Relaxed point defects in Ti2SiC (P63/mmc)

Each is one defect in a periodic cell, named by the atoms that it adds and removes. Nearby atoms may have rearranged, and its site needn't be the most stable one. Unless it was free, the lattice is the bulk crystal's, which may come from another functional.

One interstitial Li atom (C18LiSi18Ti36), relaxed in r2SCAN with the lattice free:
73
Lattice="9.1684 0.0001 0 4.5841 -7.9401 0 0 0 -12.8609" pbc="T T T"
Ti 4.6 -4.363 -11.793
Ti 3.124 -1.765 -11.793
Ti 6.112 -1.785 -11.793
Ti 9.181 -7.058 -11.725
Ti 6.154 -7.025 -11.73
Ti 12.224 -7.049 -11.729
Ti 7.667 -4.385 -11.724
Ti 10.74 -4.41 -11.723
Ti 9.21 -1.779 -11.729
Li 4.613 -7.928 -9.687
Si 10.65 -6.231 -9.687
Si 7.648 -6.072 -9.687
Si 4.099 -5.727 -9.687
Si 6.068 -3.643 -9.687
Si 9.288 -3.55 -9.687
Si 3.013 -3.393 -9.687
Si 7.543 -1.53 -9.687
Si 4.757 -0.873 -9.687
Si 2.191 -0.651 -9.687
Ti 9.181 -7.058 -7.649
Ti 6.154 -7.025 -7.644
Ti 12.224 -7.049 -7.644
Ti 4.6 -4.363 -7.581
Ti 7.667 -4.385 -7.649
Ti 10.74 -4.41 -7.65
Ti 3.124 -1.765 -7.58
Ti 6.112 -1.785 -7.58
Ti 9.21 -1.779 -7.645
C 4.612 -7.931 -6.504
C 10.714 -7.936 -6.46
C 6.14 -5.273 -6.46
C 9.196 -5.284 -6.479
C 1.565 -2.644 -6.461
C 7.666 -7.921 -6.444
C 3.076 -5.291 -6.445
C 4.612 -2.638 -6.388
C 7.678 -2.642 -6.445
Ti 4.613 -6.18 -5.306
Ti 7.667 -6.157 -5.298
Ti 10.716 -6.173 -5.298
Ti 3.073 -3.536 -5.25
Ti 9.206 -3.524 -5.299
Ti 1.544 -0.868 -5.306
Ti 7.679 -0.866 -5.306
Ti 6.159 -3.522 -5.25
Ti 4.604 -0.856 -5.249
Si 12.244 -7.056 -3.256
Si 6.137 -7.038 -3.256
Si 9.19 -7.005 -3.256
Si 4.625 -4.477 -3.256
Si 7.71 -4.418 -3.256
Si 10.69 -4.43 -3.256
Si 9.206 -1.76 -3.256
Si 3.012 -1.731 -3.256
Si 6.198 -1.706 -3.256
Ti 3.073 -3.536 -1.262
Ti 6.159 -3.522 -1.263
Ti 4.604 -0.856 -1.263
Ti 4.613 -6.18 -1.207
Ti 7.667 -6.157 -1.214
Ti 10.716 -6.173 -1.214
Ti 9.206 -3.524 -1.214
Ti 1.544 -0.868 -1.207
Ti 7.679 -0.866 -1.207
C 7.666 -7.921 -0.068
C 10.714 -7.936 -0.053
C 3.076 -5.291 -0.067
C 6.14 -5.273 -0.052
C 1.565 -2.644 -0.052
C 4.612 -2.638 -0.125
C 7.678 -2.642 -0.068
C 4.612 -7.931 -0.008
C 9.196 -5.284 -0.033
